Relaxed point defects in Ho3AlCu3Si2 (Amm2)

Each is one defect in a periodic cell, named by the atoms that it adds and removes. Nearby atoms may have rearranged, and its site needn't be the most stable one. Unless it was free, the lattice is the bulk crystal's, which may come from another functional.

One Ho vacancy (Al6Cu18Ho17Si12), relaxed in r2SCAN:
53
Lattice="8.4644 0 6.5855 8.4644 -5.7404 -3.2927 16.9288 0 -6.5855" pbc="T T T"
Al 25.412 -5.7 -8.434
Si 16.946 -3.808 -6.58
Si 21.133 -3.813 -6.586
Ho 19.046 -5.716 -5.961
Ho 23.291 -5.722 -5.982
Ho 27.503 -5.66 -5.926
Ho 19.046 -2.317 -5.277
Ho 14.82 -2.401 -5.225
Ho 23.225 -2.375 -5.238
Cu 25.329 -4.351 -4.089
Cu 29.671 -4.36 -4.089
Cu 12.709 -4.326 -4.104
Cu 16.917 -4.342 -4.112
Cu 21.188 -4.348 -4.11
Cu 14.801 -5.711 -3.262
Cu 10.584 -5.634 -3.278
Si 25.39 -1.956 -3.323
Si 8.483 -1.925 -3.252
Si 12.697 -1.922 -3.265
Si 16.952 -1.922 -3.276
Si 21.127 -1.914 -3.271
Ho 19.047 -3.411 -1.978
Ho 27.505 -3.383 -2.046
Al 12.686 -5.687 -1.853
Ho 6.351 -3.348 -1.922
Ho 14.816 -3.33 -1.91
Ho 23.277 -3.348 -1.949
Ho 10.586 -3.254 -1.786
Cu 4.223 -1.403 -0.823
Cu 8.41 -1.376 -0.817
Cu 12.743 -1.386 -0.818
Cu 16.941 -1.419 -0.805
Cu 21.157 -1.417 -0.805
Cu 25.409 -1.407 -0.821
Si 16.954 -3.836 0.002
Si 21.152 -3.82 0.004
Cu 23.298 -0.014 0.042
Si 12.688 -3.757 0.09
Si 8.478 -3.743 0.093
Cu 10.578 -0.267 0.133
Cu 19.046 -0.112 0.08
Cu 14.806 -0.03 0.052
Ho 19.048 -2.468 1.407
Ho 14.857 -2.414 1.373
Al 8.468 -0.055 1.428
Al 12.685 -0.065 1.432
Al 16.93 -0.015 1.434
Al 21.166 -0.021 1.432
Cu 16.92 -4.343 2.485
Si 12.698 -1.968 3.27
Ho 10.587 -0.074 3.819
Ho 6.352 -0.009 3.887
Ho 14.799 -0.009 3.877

One Cu vacancy (Al6Cu17Ho18Si12), relaxed in r2SCAN:
53
Lattice="8.4644 0 6.5855 8.4644 -5.7404 -3.2927 16.9288 0 -6.5855" pbc="T T T"
Si 16.944 -3.797 -6.562
Si 21.149 -3.8 -6.549
Ho 19.044 -2.235 -5.324
Ho 14.809 -2.391 -5.224
Ho 23.308 -2.4 -5.219
Al 16.88 0 -5.159
Cu 12.8 -4.32 -4.095
Cu 16.953 -4.304 -4.104
Cu 21.135 -4.314 -4.103
Cu 25.394 -4.334 -4.106
Cu 29.628 -4.321 -4.108
Si 8.48 -1.943 -3.27
Si 12.684 -1.941 -3.256
Si 16.945 -1.915 -3.289
Si 21.15 -1.93 -3.297
Si 25.409 -1.92 -3.247
Ho 10.574 0 -2.674
Ho 14.793 0 -2.681
Ho 19.056 0 -2.675
Ho 10.58 -3.506 -2.031
Ho 27.515 -3.394 -1.958
Ho 19.045 -3.358 -1.938
Ho 23.252 -3.361 -1.936
Ho 6.344 -3.35 -1.931
Ho 14.844 -3.341 -1.926
Cu 4.335 -1.421 -0.802
Cu 8.489 -1.436 -0.811
Cu 12.671 -1.427 -0.81
Cu 16.929 -1.407 -0.813
Cu 21.163 -1.42 -0.815
Cu 25.294 -1.43 -0.806
Si 8.481 -3.826 0.004
Si 12.686 -3.81 -0.004
Si 16.945 -3.82 0.046
Si 21.144 -3.835 0.039
Cu 6.395 0 0.025
Cu 10.576 0 0.031
Cu 14.795 0 0.03
Cu 19.046 0 0.022
Cu 23.252 0 0.022
Ho 19.051 -2.346 1.335
Ho 10.58 -2.383 1.355
Ho 14.788 -2.38 1.357
Al 4.291 0 1.422
Al 8.49 0 1.444
Al 12.675 0 1.438
Al 16.918 0 1.416
Al 21.163 0 1.424
Cu 16.829 -4.311 2.487
Si 12.679 -1.906 3.332
Ho 6.345 0 3.895
Ho 14.839 0 3.889
Ho 10.578 0 4.141

One Al vacancy (Al5Cu18Ho18Si12), relaxed in r2SCAN:
53
Lattice="8.4644 0 6.5855 8.4644 -5.7404 -3.2927 16.9288 0 -6.5855" pbc="T T T"
Si 25.401 -3.858 -6.58
Si 16.933 -3.813 -6.578
Si 21.131 -3.782 -6.538
Ho 18.965 -2.185 -5.336
Ho 14.835 -2.372 -5.226
Ho 23.314 -2.401 -5.22
Cu 16.809 0 -4.944
Cu 12.791 -4.317 -4.099
Cu 16.934 -4.321 -4.1
Cu 21.121 -4.314 -4.103
Cu 25.393 -4.337 -4.1
Cu 29.626 -4.323 -4.11
Si 8.468 -1.927 -3.285
Si 16.936 -1.882 -3.287
Si 21.132 -1.937 -3.312
Si 12.667 -1.957 -3.245
Si 25.404 -1.923 -3.246
Ho 10.568 0 -2.672
Ho 14.785 0 -2.667
Ho 19.055 0 -2.652
Ho 10.501 -3.555 -2.043
Ho 27.51 -3.394 -1.956
Ho 6.37 -3.367 -1.933
Ho 19.025 -3.358 -1.944
Ho 23.245 -3.364 -1.94
Ho 14.849 -3.339 -1.927
Cu 4.326 -1.422 -0.806
Cu 8.47 -1.418 -0.808
Cu 12.656 -1.425 -0.81
Cu 16.928 -1.403 -0.807
Cu 21.161 -1.417 -0.818
Cu 25.265 -1.416 -0.801
Si 12.668 -3.803 -0.019
Si 16.939 -3.816 0.047
Si 21.14 -3.826 0.039
Cu 6.366 0 0.031
Cu 10.569 0 0.033
Cu 14.789 0 0.039
Cu 19.062 0 0.037
Cu 23.297 0 0.023
Ho 10.561 -2.382 1.348
Ho 19.046 -2.346 1.337
Ho 14.78 -2.376 1.352
Al 4.271 0 1.43
Al 8.475 0 1.437
Al 12.668 0 1.437
Al 16.917 0 1.42
Al 21.187 0 1.435
Cu 16.8 -4.323 2.491
Si 12.675 -1.914 3.332
Ho 6.337 0 3.896
Ho 14.826 0 3.893
Ho 10.564 0 4.125

One Si vacancy (Al6Cu18Ho18Si11), relaxed in r2SCAN:
53
Lattice="8.4644 0 6.5855 8.4644 -5.7404 -3.2927 16.9288 0 -6.5855" pbc="T T T"
Si 16.931 -3.802 -6.584
Si 21.169 -3.82 -6.581
Si 25.394 -3.818 -6.551
Ho 19.023 -5.72 -5.995
Ho 27.517 -5.737 -5.981
Ho 14.809 -2.39 -5.224
Ho 19.051 -2.39 -5.236
Ho 23.267 -2.383 -5.227
Al 16.932 -0.016 -5.172
Cu 16.937 -4.359 -4.119
Cu 12.687 -4.313 -4.101
Cu 21.157 -4.325 -4.113
Cu 25.394 -4.304 -4.117
Cu 29.645 -4.311 -4.107
Cu 10.579 -5.723 -3.258
Cu 14.819 -5.736 -3.261
Cu 31.743 -5.733 -3.255
Si 12.648 -1.924 -3.271
Si 16.928 -1.93 -3.274
Si 21.154 -1.923 -3.275
Si 25.396 -1.908 -3.267
Ho 14.801 -0.005 -2.696
Al 12.685 -5.72 -1.881
Al 25.394 -5.684 -1.945
Al 29.628 -5.739 -1.877
Ho 19.053 -3.35 -1.934
Ho 6.412 -3.34 -1.932
Ho 10.525 -3.331 -1.92
Ho 14.801 -3.338 -1.935
Ho 23.267 -3.34 -1.938
Ho 27.529 -3.339 -1.947
Al 16.929 -5.7 -1.818
Cu 25.399 -1.461 -0.809
Cu 4.255 -1.415 -0.816
Cu 12.686 -1.412 -0.815
Cu 16.93 -1.423 -0.811
Cu 21.155 -1.416 -0.805
Cu 8.462 -1.365 -0.654
Si 12.693 -3.793 0.016
Si 16.93 -3.843 0.009
Si 21.162 -3.81 0.034
Cu 10.575 -0.005 0.022
Cu 14.811 -0.004 0.022
Cu 19.051 -0.006 0.032
Ho 14.784 -5.738 0.6
Ho 23.308 -5.72 0.602
Ho 10.594 -2.38 1.369
Ho 14.865 -2.397 1.356
Ho 18.995 -2.402 1.363
Al 12.709 -0.003 1.414
Cu 16.927 -4.572 2.397
Si 12.756 -1.924 3.314
Ho 10.614 -0.006 3.895
